Relaxed structures from a DFT study of one Mo atom on free-standing monolayer 1H-MoS2 with two neighbouring S vacancies in the upper face

They can include metastable forms and reference structures, such as a clean host or a free molecule. Learned potentials proposed many of the starting structures, and made any amorphous part.

A slab (Mo28S52), relaxed in r2SCAN+rVV10:
80
Lattice="14.2758 8.2421 0 -14.2758 8.2421 0 0 0 17" pbc="T T F"
S -0.796 1.478 6.787
S 0.818 15.086 6.757
S 2.389 1.466 6.937
S -10.253 6.842 6.947
S 11.816 6.829 6.896
S -2.402 4.187 6.959
S 0.818 4.158 7.001
S 10.284 9.623 6.981
S 5.58 12.34 7.048
S -0.795 12.364 7.013
S 2.392 12.351 7.007
S -5.555 4.13 7.055
S 3.981 4.119 7.124
S 7.13 4.138 7.136
S -7.132 6.891 7.072
S -3.976 6.912 7.072
S -0.79 6.918 7.056
S 2.397 6.871 7.104
S 5.56 6.863 7.138
S 8.727 6.88 7.105
S -5.568 9.646 7.115
S -2.386 9.648 7.086
S 0.798 9.625 7.074
S 3.973 9.606 7.097
S 7.142 9.601 7.092
S -8.74 9.656 7.096
S -3.985 12.37 7.088
Mo 13.544 7.848 8.218
Mo -2.345 2.313 8.424
Mo -11.963 7.806 8.354
Mo 0.716 2.25 8.451
Mo 0.798 13.379 8.494
Mo 3.909 2.261 8.641
Mo -7.138 5.045 8.614
Mo -0.799 5.038 8.554
Mo 2.365 5.019 8.641
Mo -3.958 5.05 8.591
Mo -8.756 7.796 8.597
Mo -5.56 7.8 8.647
Mo -2.378 7.808 8.63
Mo 0.794 7.796 8.636
Mo 10.397 7.822 8.573
Mo 5.563 10.538 8.64
Mo 8.753 10.538 8.608
Mo -0.777 10.568 8.619
Mo 2.373 10.559 8.618
Mo -2.335 13.316 8.568
Mo 3.961 13.279 8.553
Mo 5.547 5.036 8.7
Mo 8.743 5.058 8.668
Mo 3.966 7.79 8.675
Mo 7.161 7.796 8.675
Mo -7.156 10.544 8.681
Mo -3.96 10.558 8.657
S -10.466 6.887 10.042
S 2.033 1.186 10.13
S 0.715 4.014 10.093
S -2.337 4.053 10.081
S 10.463 9.647 10.093
S -0.723 12.483 10.124
S 2.337 12.472 10.111
S -2.059 15.236 10.051
S -5.531 4.131 10.16
S 3.916 4.081 10.218
S 7.153 4.134 10.243
S -0.797 6.844 10.16
S -7.178 6.875 10.174
S -3.956 6.863 10.179
S 2.357 6.855 10.207
S 5.561 6.886 10.239
S 8.825 6.919 10.186
S -8.783 9.589 10.198
S -5.549 9.625 10.218
S -2.353 9.646 10.193
S 0.796 9.647 10.183
S 7.177 9.646 10.201
S 3.956 9.655 10.201
S -3.897 12.418 10.184
S 5.531 12.395 10.158
Mo 0.545 15.672 10.241

A slab (Mo28S52, net moment 2 μB), relaxed in r2SCAN+rVV10:
80
Lattice="14.2758 8.2421 0 -14.2758 8.2421 0 0 0 17" pbc="T T F"
Mo 13.486 7.787 6.072
S -0.843 1.483 7.534
S 0.862 15.013 7.534
S 2.393 1.382 7.648
S 11.867 6.852 7.633
S 0.813 4.147 7.68
S -2.432 4.175 7.674
S -10.278 6.874 7.68
S 10.264 9.636 7.691
S -0.799 12.314 7.691
S 2.399 12.292 7.674
S -5.574 4.132 7.764
S 3.972 4.103 7.803
S 7.136 4.121 7.826
S 5.555 6.845 7.817
S -7.143 6.884 7.785
S -3.992 6.896 7.782
S -0.804 6.89 7.753
S 2.39 6.857 7.785
S 8.718 6.867 7.784
S -8.737 9.632 7.803
S -5.571 9.631 7.817
S -2.4 9.616 7.782
S 0.791 9.592 7.764
S 3.975 9.58 7.782
S 7.127 9.599 7.782
S 5.565 12.343 7.753
S -3.971 12.359 7.784
Mo 13.626 7.868 9.043
Mo 0.718 2.239 9.135
Mo -11.978 7.745 9.134
Mo -2.372 2.321 9.154
Mo 0.823 13.27 9.154
Mo 3.901 2.253 9.327
Mo -7.153 5.04 9.325
Mo -3.974 5.042 9.306
Mo -0.808 5.012 9.251
Mo 2.361 5.008 9.32
Mo -8.759 7.784 9.32
Mo -2.387 7.785 9.332
Mo 0.788 7.77 9.325
Mo 10.362 7.831 9.266
Mo -0.787 10.533 9.308
Mo 2.378 10.523 9.306
Mo 5.548 10.525 9.332
Mo 8.728 10.537 9.307
Mo -2.313 13.301 9.266
Mo 3.936 13.279 9.251
Mo 5.543 5.02 9.378
Mo 8.748 5.051 9.357
Mo -5.567 7.79 9.358
Mo 3.962 7.768 9.358
Mo 7.151 7.782 9.354
Mo -7.157 10.533 9.378
Mo -3.961 10.545 9.355
S 12.162 7.022 10.7
S 2.096 1.211 10.772
S 0.716 3.99 10.783
S -2.343 4.052 10.805
S -10.463 6.868 10.783
S 10.424 9.642 10.806
S -0.714 12.449 10.806
S 2.337 12.43 10.804
S -5.552 4.12 10.872
S 3.91 4.073 10.902
S 7.152 4.13 10.928
S -0.799 6.819 10.855
S 2.354 6.834 10.893
S -7.181 6.865 10.893
S -3.964 6.854 10.893
S 5.557 6.866 10.922
S 8.808 6.909 10.878
S -8.794 9.593 10.902
S -5.552 9.623 10.922
S -2.36 9.627 10.891
S 0.792 9.617 10.872
S 3.953 9.625 10.893
S 7.156 9.628 10.891
S -3.888 12.416 10.878
S 5.506 12.384 10.855

A slab (Mo28S52, net moment 2 μB), relaxed in r2SCAN+rVV10:
80
Lattice="14.2758 8.2421 0 -14.2758 8.2421 0 0 0 17" pbc="T T F"
Mo -11.862 7.827 6.121
S -0.836 1.365 7.546
S 2.363 1.527 7.521
S 0.703 15.033 7.488
S 0.785 4.18 7.634
S -10.23 6.804 7.574
S 11.922 6.883 7.638
S 2.387 12.293 7.635
S -5.555 4.114 7.745
S -2.414 4.12 7.677
S 3.986 4.148 7.737
S -7.121 6.868 7.733
S -0.81 6.893 7.724
S 2.39 6.873 7.741
S -8.721 9.637 7.721
S -2.395 9.613 7.748
S 0.786 9.593 7.728
S 3.984 9.585 7.744
S 10.313 9.631 7.696
S -0.808 12.312 7.658
S 5.579 12.32 7.712
S -3.957 12.371 7.747
S 7.15 4.132 7.768
S -3.976 6.872 7.753
S 5.572 6.865 7.773
S 8.745 6.872 7.756
S -5.551 9.624 7.765
S 7.157 9.599 7.759
Mo -12.023 7.839 8.999
Mo 0.718 2.277 9.073
Mo 0.793 13.276 9.113
Mo -0.721 16.056 9.08
Mo -2.314 2.267 9.177
Mo 3.921 2.28 9.239
Mo -0.808 5.019 9.228
Mo -8.756 7.792 9.237
Mo 3.93 13.245 9.199
Mo -2.318 13.315 9.243
Mo -7.151 5.035 9.287
Mo -3.965 5.023 9.29
Mo 2.363 5.02 9.266
Mo 5.554 5.032 9.321
Mo -5.562 7.783 9.311
Mo -2.386 7.785 9.304
Mo 0.789 7.774 9.29
Mo 3.969 7.773 9.316
Mo 7.166 7.782 9.324
Mo 10.383 7.81 9.258
Mo -7.152 10.533 9.307
Mo -3.957 10.545 9.313
Mo -0.79 10.535 9.278
Mo 2.375 10.521 9.264
Mo 5.561 10.52 9.299
Mo 8.749 10.53 9.3
Mo -5.524 13.29 9.316
S -10.52 6.901 10.648
S 2.131 1.255 10.683
S 0.727 4.001 10.747
S -2.325 4.043 10.791
S 3.923 4.077 10.836
S -0.796 6.828 10.829
S -7.2 6.876 10.835
S -8.797 9.594 10.821
S 0.794 9.62 10.837
S 10.438 9.622 10.804
S -3.897 12.408 10.843
S 2.323 12.429 10.758
S 5.501 12.384 10.817
S -0.72 12.451 10.781
S -2.156 15.228 10.752
S -5.554 4.122 10.851
S 2.361 6.835 10.85
S -3.968 6.852 10.861
S 5.562 6.864 10.879
S 8.805 6.893 10.852
S -5.56 9.621 10.867
S -2.365 9.629 10.86
S 3.954 9.626 10.853
S 7.162 9.622 10.868
S -7.127 12.361 10.871

A slab (Mo28S52, net moment 2 μB), relaxed in r2SCAN+rVV10:
80
Lattice="14.2758 8.2421 0 -14.2758 8.2421 0 0 0 17" pbc="T T F"
Mo -13.459 8.662 6.088
S 0.759 14.995 7.548
S -0.874 1.385 7.555
S 2.462 1.452 7.558
S 0.806 4.161 7.647
S -10.29 6.865 7.644
S -2.358 15.11 7.645
S -2.426 4.129 7.699
S 10.288 9.636 7.72
S -0.81 12.3 7.697
S 2.379 12.301 7.684
S -5.567 4.122 7.775
S 4 4.144 7.77
S 7.152 4.13 7.805
S -7.138 6.876 7.77
S -3.984 6.876 7.783
S -0.806 6.885 7.751
S 2.394 6.872 7.771
S 5.57 6.869 7.805
S 8.738 6.873 7.783
S -8.699 9.638 7.767
S -5.551 9.624 7.802
S -2.395 9.607 7.783
S 0.788 9.595 7.766
S 3.976 9.594 7.78
S 7.141 9.61 7.789
S 5.558 12.347 7.751
S -3.963 12.363 7.778
Mo 0.755 2.257 9.078
Mo -11.99 7.824 9.05
Mo -0.742 16.032 9.088
Mo -2.346 2.273 9.2
Mo -0.801 5.003 9.246
Mo 0.77 13.265 9.169
Mo 3.921 13.288 9.241
Mo 3.948 2.288 9.287
Mo -7.156 5.042 9.322
Mo -3.971 5.028 9.317
Mo 2.369 5.013 9.291
Mo -8.764 7.791 9.283
Mo -5.566 7.785 9.348
Mo -2.386 7.776 9.333
Mo 0.79 7.767 9.32
Mo 3.969 7.776 9.349
Mo 10.382 7.809 9.277
Mo -3.956 10.54 9.349
Mo -0.793 10.527 9.317
Mo 2.374 10.525 9.307
Mo 5.549 10.533 9.333
Mo 8.736 10.534 9.328
Mo -5.524 13.292 9.348
Mo -2.325 13.309 9.27
Mo 5.559 5.038 9.356
Mo 7.162 7.79 9.353
Mo -7.14 10.536 9.353
S 2.157 1.265 10.718
S -10.509 6.914 10.724
S -2.33 4.041 10.811
S 0.734 3.972 10.754
S 10.426 9.62 10.829
S -0.74 12.439 10.826
S 2.321 12.435 10.797
S -2.154 15.226 10.775
S -5.558 4.124 10.881
S 3.93 4.088 10.874
S -3.968 6.849 10.892
S -0.793 6.808 10.852
S 2.362 6.827 10.878
S -7.198 6.875 10.875
S 5.564 6.872 10.912
S 8.808 6.901 10.878
S -8.781 9.6 10.87
S -5.551 9.619 10.909
S -2.365 9.615 10.895
S 0.794 9.61 10.873
S 3.953 9.628 10.89
S 7.153 9.63 10.898
S -7.121 12.371 10.91
S -3.899 12.408 10.875
S 5.492 12.399 10.85

A slab (Mo28S52, net moment 2 μB), relaxed in r2SCAN+rVV10:
80
Lattice="14.2758 8.2421 0 -14.2758 8.2421 0 0 0 17" pbc="T T F"
S -11.837 8.744 6.184
Mo 2.311 2.376 7.269
S 0.687 15.029 7.425
S -0.869 1.384 7.494
S 0.788 4.229 7.452
S -10.209 6.753 7.475
S -2.447 4.142 7.587
S 3.93 4.181 7.609
S -7.121 6.867 7.636
S 11.904 6.905 7.578
S 10.267 9.628 7.613
S -0.825 12.344 7.611
S 2.346 12.311 7.572
S 5.567 12.312 7.629
S -5.571 4.117 7.661
S 7.138 4.132 7.715
S -3.997 6.895 7.672
S -0.839 6.897 7.659
S 2.363 6.913 7.674
S 5.553 6.877 7.711
S 8.729 6.879 7.695
S -5.58 9.645 7.704
S -2.416 9.637 7.686
S 0.757 9.616 7.67
S 3.952 9.602 7.683
S 7.129 9.604 7.687
S -8.754 9.657 7.685
S -3.978 12.387 7.691
Mo -11.954 7.956 8.643
Mo -0.718 16.068 9.004
Mo 0.68 2.234 9.066
Mo -2.393 2.288 9.093
Mo -8.763 7.772 9.13
Mo 3.919 13.242 9.107
Mo 0.765 13.316 9.073
Mo -7.162 5.039 9.2
Mo -3.988 5.042 9.205
Mo -0.844 5.003 9.152
Mo 2.338 5.052 9.185
Mo -5.581 7.793 9.235
Mo -2.412 7.798 9.231
Mo 0.759 7.787 9.224
Mo 10.363 7.826 9.195
Mo 2.346 10.539 9.21
Mo 5.54 10.526 9.23
Mo 8.722 10.535 9.224
Mo -0.814 10.554 9.223
Mo -2.344 13.336 9.189
Mo 3.931 2.334 9.262
Mo 5.535 5.037 9.254
Mo 8.729 5.058 9.26
Mo 3.945 7.785 9.251
Mo 7.146 7.793 9.258
Mo -7.173 10.54 9.265
Mo -3.98 10.559 9.253
S -10.588 6.95 10.443
S -12.133 9.408 10.556
S 0.71 4.016 10.675
S -2.367 4.059 10.717
S -7.221 6.872 10.746
S 12.119 7.012 10.684
S 10.4 9.635 10.744
S 5.488 12.401 10.735
S -0.748 12.472 10.727
S 2.316 12.455 10.695
S -5.573 4.133 10.768
S 3.895 4.141 10.797
S 7.119 4.137 10.816
S -0.831 6.818 10.753
S -3.993 6.863 10.785
S 2.33 6.851 10.781
S 5.547 6.87 10.811
S 8.786 6.908 10.79
S -8.793 9.539 10.783
S -5.573 9.622 10.806
S -2.389 9.637 10.797
S 0.766 9.631 10.778
S 3.934 9.637 10.789
S 7.14 9.633 10.801
S -3.92 12.422 10.788

A slab (Mo28S52, net moment 2 μB), relaxed in r2SCAN+rVV10:
80
Lattice="14.2758 8.2421 0 -14.2758 8.2421 0 0 0 17" pbc="T T F"
S 0.966 15.007 6.742
S -2.578 14.982 6.814
S 0.824 4.306 6.91
S -11.783 9.66 6.922
S -0.834 12.261 6.933
S -2.394 4.168 7.024
S -10.285 6.894 7.013
S 0.809 9.61 7.043
S 2.42 12.299 6.957
S -5.56 4.123 7.123
S 4.016 4.138 7.104
S 7.126 4.116 7.142
S -7.158 6.877 7.12
S -4.005 6.88 7.106
S -0.808 6.917 7.061
S 2.433 6.944 7.063
S 5.589 6.876 7.139
S 8.715 6.878 7.133
S -5.604 9.598 7.133
S -2.422 9.594 7.073
S 4.019 9.618 7.087
S 7.159 9.619 7.131
S 10.307 9.631 7.06
S -8.732 9.656 7.127
S -4.062 12.283 7.056
S 5.57 12.365 7.088
S -0.727 1.27 7.315
Mo -0.786 15.494 8.196
Mo 0.995 2.486 8.407
Mo -11.979 7.85 8.429
Mo 0.759 13.251 8.393
Mo -2.43 13.207 8.523
Mo -2.408 2.346 8.577
Mo 3.917 2.296 8.65
Mo -3.959 5.05 8.648
Mo -0.781 5.06 8.571
Mo 2.404 5.112 8.59
Mo -8.773 7.803 8.647
Mo -2.395 7.792 8.641
Mo 0.807 7.808 8.613
Mo 10.386 7.783 8.61
Mo -0.794 10.519 8.583
Mo 2.392 10.533 8.595
Mo 3.921 13.299 8.571
Mo -7.156 5.048 8.669
Mo 5.561 5.048 8.698
Mo -5.582 7.778 8.688
Mo 3.991 7.817 8.666
Mo 7.162 7.799 8.699
Mo -7.16 10.535 8.708
Mo -3.993 10.508 8.658
Mo 8.751 10.528 8.674
Mo 5.563 10.55 8.668
Mo -5.547 13.267 8.673
Mo -0.41 0.833 9.679
S 0.819 4.14 10.098
S -10.499 6.905 10.08
S -0.771 12.424 10.067
S 2.279 12.445 10.069
S -2.181 15.066 10.092
S 1.977 1.183 10.243
S -5.543 4.131 10.215
S -2.318 4.108 10.17
S 3.916 4.135 10.198
S -7.201 6.875 10.23
S -3.961 6.866 10.22
S -0.781 6.868 10.158
S 2.381 6.901 10.189
S 5.563 6.891 10.247
S 8.812 6.885 10.209
S -8.801 9.612 10.228
S -5.562 9.605 10.247
S -2.358 9.627 10.187
S 0.797 9.64 10.158
S 7.161 9.641 10.243
S 10.435 9.602 10.202
S 3.956 9.66 10.209
S -3.934 12.352 10.189
S 5.487 12.407 10.19
S 7.146 4.133 10.257

A slab (Mo28S52), relaxed in r2SCAN+rVV10:
80
Lattice="14.2758 8.2421 0 -14.2758 8.2421 0 0 0 17" pbc="T T F"
S -0.712 1.606 6.744
S 0.833 4.452 6.682
S -10.176 6.832 6.758
S -11.847 9.637 6.829
S 2.483 12.325 6.769
S -5.471 4.089 6.938
S 3.969 4.138 6.918
S -2.373 4.191 6.869
S -7.084 6.845 6.926
S 5.557 6.868 6.949
S -0.806 7.028 6.916
S 2.402 7.02 6.902
S -8.756 9.628 6.938
S 4.022 9.639 6.914
S 7.221 9.591 6.943
S 10.411 9.554 6.945
S 0.755 9.723 6.948
S -4.155 12.241 6.942
S 5.671 12.323 6.877
S 0.762 15.176 6.902
S 7.062 4.083 6.978
S 8.703 6.817 7.007
S -3.943 6.897 6.963
S -5.611 9.572 6.984
S -2.387 9.684 6.997
S -0.855 12.441 7.028
S -2.521 14.929 7.035
Mo 0.843 2.696 8.203
Mo -11.727 7.616 8.324
Mo -2.24 2.358 8.367
Mo -0.762 5.149 8.397
Mo 2.389 5.165 8.416
Mo 1.068 13.288 8.366
Mo 4.054 13.262 8.383
Mo 3.894 2.287 8.455
Mo -7.074 5.01 8.473
Mo -3.913 5.043 8.492
Mo 5.499 5.034 8.516
Mo -5.555 7.748 8.523
Mo -8.714 7.753 8.451
Mo -2.376 7.847 8.527
Mo 3.987 7.838 8.486
Mo 7.127 7.776 8.516
Mo 0.804 7.886 8.485
Mo -7.21 10.495 8.537
Mo 5.621 10.531 8.469
Mo 8.821 10.505 8.497
Mo -0.802 10.625 8.537
Mo 2.425 10.582 8.453
Mo 0.13 0.415 8.58
Mo 10.287 7.723 8.577
Mo -4.051 10.477 8.557
Mo -2.718 13.094 8.586
Mo -5.66 13.2 8.561
Mo -0.982 14.929 8.785
S 2.023 1.202 9.9
S -5.485 4.099 10.044
S -2.241 4.104 9.979
S 3.868 4.12 10.02
S 0.798 4.242 9.953
S -10.302 6.801 9.99
S -7.151 6.827 10.043
S -0.767 6.923 10.029
S 2.389 6.947 10.029
S -8.843 9.572 10.038
S 7.2 9.625 10.05
S 10.518 9.628 10.011
S 0.822 9.718 10.048
S 4.004 9.669 10.027
S 2.496 12.426 10.004
S 5.602 12.361 10.001
S -0.66 12.723 10.019
S 7.015 4.078 10.107
S 8.637 6.843 10.089
S -3.936 6.857 10.073
S 5.521 6.883 10.066
S -5.635 9.541 10.101
S -2.372 9.669 10.102
S -4.181 12.211 10.192
S -2.729 14.904 10.318

A slab (Mo28S52, net moment 2 μB), relaxed in r2SCAN+rVV10:
80
Lattice="14.2758 8.2421 0 -14.2758 8.2421 0 0 0 17" pbc="T T F"
S -0.961 2.043 6.479
S 0.821 4.508 6.87
S 0.984 14.755 6.93
S 2.235 1.304 7.038
S -10.193 6.8 7.027
S 3.995 4.128 7.118
S -2.504 4.362 7.053
S -0.838 7.068 7.142
S 10.331 9.626 7.142
S 2.54 12.18 7.051
S -5.551 4.152 7.206
S -7.135 6.892 7.224
S 5.629 6.856 7.215
S -4.016 6.963 7.231
S 2.44 6.972 7.163
S -8.748 9.638 7.159
S 0.807 9.643 7.211
S 4.075 9.569 7.194
S 7.209 9.599 7.214
S -0.847 12.263 7.194
S 5.638 12.319 7.185
S -7.117 12.372 7.237
S -3.991 12.361 7.234
S 8.841 6.881 7.256
S -5.583 9.643 7.255
S -2.415 9.669 7.254
S -2.086 15.194 7.407
Mo -0.014 0.295 7.615
Mo 0.602 2.691 8.257
Mo -2.271 2.494 8.453
Mo -11.87 7.518 8.501
Mo 3.855 2.269 8.593
Mo 2.379 5.087 8.628
Mo -0.816 5.19 8.587
Mo 0.945 13.04 8.6
Mo -8.795 7.788 8.716
Mo 0.81 7.822 8.732
Mo 2.476 10.468 8.735
Mo 8.792 10.559 8.745
Mo 4.003 13.237 8.675
Mo -7.126 5.047 8.769
Mo 5.544 5.019 8.754
Mo -3.984 5.11 8.75
Mo -5.591 7.819 8.808
Mo -2.408 7.849 8.785
Mo 4.033 7.777 8.76
Mo 7.21 7.78 8.782
Mo 10.424 7.857 8.804
Mo -7.193 10.539 8.783
Mo -0.787 10.529 8.798
Mo 5.624 10.508 8.768
Mo -4.003 10.555 8.823
Mo -2.455 13.229 8.835
Mo -5.53 13.284 8.812
Mo -0.439 15.039 9.218
S 0.849 0.619 9.824
S 0.715 4.116 10.099
S 3.848 4.033 10.205
S -2.268 4.139 10.175
S -10.449 6.838 10.24
S -8.921 9.626 10.239
S 10.558 9.744 10.204
S -5.524 4.135 10.32
S 7.101 4.125 10.339
S 2.397 6.842 10.264
S 5.593 6.84 10.322
S -7.219 6.892 10.319
S -3.98 6.898 10.349
S -0.785 6.893 10.27
S 8.806 6.92 10.339
S 0.848 9.609 10.315
S 4.042 9.584 10.328
S 7.231 9.621 10.327
S 2.456 12.318 10.261
S -0.703 12.447 10.308
S 5.562 12.363 10.297
S -5.623 9.634 10.368
S -2.383 9.647 10.372
S -4 12.349 10.41
S -2.398 15.08 10.521

A slab (Mo28S52, net moment 2 μB), relaxed in r2SCAN+rVV10:
80
Lattice="14.2758 8.2421 0 -14.2758 8.2421 0 0 0 17" pbc="T T F"
S -1.006 2.13 6.528
S 2.183 1.31 6.873
S 1.058 14.694 6.911
S 0.825 4.414 7.003
S -2.531 4.356 7.128
S -10.178 6.774 7.076
S 3.954 4.119 7.189
S 2.414 6.936 7.248
S -0.831 7.01 7.218
S -8.77 9.612 7.205
S 10.279 9.626 7.162
S -0.846 12.23 7.195
S 2.481 12.179 7.161
Mo -0.05 0.217 7.292
S -5.578 4.143 7.265
S 7.15 4.128 7.257
S -7.129 6.872 7.269
S -4.021 6.94 7.287
S 5.587 6.859 7.267
S 8.799 6.881 7.259
S -5.581 9.633 7.287
S -2.419 9.629 7.293
S 0.803 9.606 7.28
S 4.027 9.568 7.275
S 7.162 9.602 7.268
S 5.601 12.313 7.251
S -3.952 12.373 7.266
S -2.104 15.218 7.351
Mo 0.608 2.545 8.351
Mo -11.884 7.614 8.446
Mo -2.324 2.455 8.492
Mo 3.807 2.236 8.654
Mo -0.823 5.128 8.669
Mo 2.362 5.059 8.727
Mo 0.814 13.092 8.651
Mo 3.971 13.247 8.734
Mo -7.149 5.039 8.829
Mo 5.536 5.011 8.789
Mo -4.008 5.094 8.816
Mo -8.781 7.772 8.755
Mo -2.414 7.818 8.841
Mo 0.794 7.793 8.815
Mo 4.004 7.766 8.835
Mo 7.189 7.774 8.82
Mo 10.41 7.846 8.785
Mo -7.198 10.536 8.801
Mo -0.803 10.505 8.839
Mo 2.431 10.465 8.819
Mo 5.587 10.506 8.838
Mo 8.759 10.543 8.792
Mo -3.992 10.553 8.848
Mo -5.521 13.293 8.817
Mo -2.348 13.265 8.828
Mo -5.594 7.813 8.853
Mo -0.363 15.272 9.166
S 1.956 1.233 9.958
S -2.308 4.091 10.234
S 0.692 4.052 10.181
S -10.491 6.878 10.236
S 10.529 9.704 10.235
S 3.875 4.014 10.266
S -0.804 6.852 10.341
S 8.818 6.91 10.349
S -8.906 9.62 10.275
S 2.375 12.367 10.303
S -5.551 4.115 10.38
S 7.117 4.123 10.354
S 2.38 6.824 10.354
S 5.587 6.824 10.371
S -7.222 6.889 10.373
S -3.996 6.888 10.408
S -5.624 9.65 10.394
S -2.403 9.63 10.412
S 0.812 9.596 10.389
S 4.008 9.585 10.405
S 7.206 9.604 10.38
S -3.951 12.388 10.39
S -0.745 12.395 10.367
S 5.524 12.37 10.36
S 11.969 6.919 10.472

A slab (Mo28S52, net moment 2 μB), relaxed in r2SCAN+rVV10:
80
Lattice="14.2758 8.2421 0 -14.2758 8.2421 0 0 0 17" pbc="T T F"
S -1.588 1.737 6.246
Mo 0.01 0.753 7.336
S 2.39 1.418 7.346
S 0.914 15.05 7.314
S -2.402 4.232 7.481
S 0.862 4.189 7.544
S -10.254 6.868 7.501
S 10.213 9.567 7.493
S -5.566 4.128 7.588
S 7.143 4.123 7.64
S 3.991 4.16 7.626
S 8.725 6.839 7.598
S -7.129 6.873 7.611
S -3.973 6.893 7.613
S -0.776 6.927 7.588
S 2.411 6.893 7.638
S 5.565 6.874 7.647
S -8.708 9.636 7.602
S -5.553 9.611 7.641
S -2.383 9.614 7.634
S 0.805 9.613 7.628
S 3.98 9.611 7.633
S 7.129 9.61 7.616
S -3.98 12.333 7.621
S -0.823 12.298 7.563
S 2.366 12.328 7.552
S 5.554 12.356 7.601
S -2.297 15.055 7.565
Mo -2.277 2.243 8.766
Mo -11.919 7.835 8.907
Mo 0.878 2.337 9.023
Mo 0.712 13.313 9.033
Mo 3.939 2.289 9.119
Mo -3.953 5.027 9.122
Mo -0.767 5.04 9.068
Mo -8.747 7.792 9.132
Mo 10.366 7.774 9.081
Mo 8.752 10.53 9.128
Mo 3.927 13.306 9.1
Mo -7.143 5.04 9.161
Mo 5.564 5.04 9.2
Mo 2.395 5.052 9.182
Mo -5.558 7.775 9.187
Mo -2.375 7.782 9.173
Mo 0.807 7.79 9.182
Mo 3.984 7.799 9.205
Mo 7.168 7.786 9.18
Mo -7.143 10.53 9.188
Mo -3.968 10.52 9.198
Mo -0.783 10.527 9.179
Mo 2.382 10.54 9.166
Mo 5.559 10.542 9.179
Mo -2.386 13.248 9.165
Mo -5.535 13.274 9.186
Mo -0.664 15.624 9.155
S -2.29 3.937 10.513
S 10.542 9.641 10.521
S -10.467 6.915 10.6
S -12.028 9.529 10.619
S 2.296 12.469 10.645
S -5.518 4.107 10.697
S 0.729 4.084 10.688
S 3.951 4.08 10.726
S -3.95 6.825 10.721
S -0.792 6.819 10.695
S -7.18 6.866 10.721
S 8.804 6.903 10.704
S -8.781 9.614 10.704
S -2.365 9.607 10.746
S 0.808 9.626 10.74
S 7.19 9.633 10.72
S 3.973 9.651 10.748
S -3.955 12.358 10.747
S -0.758 12.437 10.706
S 5.509 12.403 10.698
S -2.302 15.145 10.746
S 2.386 6.871 10.752
S 5.584 6.879 10.754
S -5.563 9.6 10.752
S -7.126 12.362 10.751

A slab (Mo28S52), relaxed in r2SCAN+rVV10:
80
Lattice="14.2758 8.2421 0 -14.2758 8.2421 0 0 0 17" pbc="T T F"
S -0.816 1.467 6.785
S 0.799 15.077 6.758
S 2.37 1.458 6.937
S -10.273 6.834 6.947
S 11.798 6.821 6.896
S 0.799 4.148 6.999
S -2.421 4.176 6.958
S 10.266 9.614 6.98
S 2.372 12.342 7.006
S 5.56 12.331 7.047
S -0.815 12.355 7.012
S -5.574 4.12 7.054
S 3.962 4.11 7.123
S 7.111 4.129 7.135
S -7.152 6.882 7.072
S -3.996 6.902 7.071
S -0.81 6.908 7.054
S 2.378 6.863 7.102
S 5.541 6.854 7.137
S 8.708 6.871 7.104
S -8.76 9.646 7.096
S -5.588 9.637 7.114
S -2.406 9.638 7.084
S 0.778 9.616 7.072
S 3.954 9.597 7.096
S 7.122 9.592 7.091
S -4.005 12.36 7.087
Mo 13.524 7.838 8.218
Mo 0.695 2.241 8.45
Mo -2.363 2.303 8.423
Mo -11.983 7.797 8.354
Mo 0.778 13.369 8.494
Mo 3.89 2.253 8.64
Mo -7.157 5.036 8.613
Mo -3.977 5.04 8.59
Mo -0.819 5.028 8.552
Mo 2.345 5.01 8.639
Mo -8.776 7.788 8.597
Mo -5.579 7.79 8.647
Mo -2.397 7.798 8.628
Mo 0.774 7.787 8.634
Mo 10.378 7.813 8.573
Mo 2.353 10.55 8.617
Mo 5.544 10.529 8.639
Mo 8.734 10.529 8.607
Mo -0.797 10.558 8.618
Mo -2.355 13.306 8.567
Mo 3.941 13.271 8.552
Mo 5.527 5.028 8.699
Mo 8.724 5.048 8.667
Mo 3.947 7.781 8.673
Mo 7.142 7.787 8.674
Mo -7.176 10.535 8.68
Mo -3.98 10.548 8.656
S -10.486 6.878 10.042
S 2.012 1.178 10.129
S -2.356 4.043 10.08
S 0.695 4.005 10.092
S 10.444 9.638 10.092
S -0.743 12.473 10.123
S 2.317 12.463 10.11
S -2.078 15.227 10.052
S -5.55 4.121 10.159
S 3.896 4.073 10.217
S 7.134 4.126 10.242
S -0.816 6.835 10.158
S 2.337 6.846 10.206
S -7.198 6.866 10.174
S -3.976 6.853 10.178
S 5.541 6.878 10.238
S 8.805 6.91 10.185
S -8.803 9.58 10.197
S -5.568 9.616 10.217
S -2.373 9.636 10.192
S 0.776 9.637 10.182
S 3.936 9.646 10.199
S 7.157 9.637 10.2
S -3.917 12.409 10.183
S 5.512 12.386 10.157
Mo 0.528 15.661 10.242
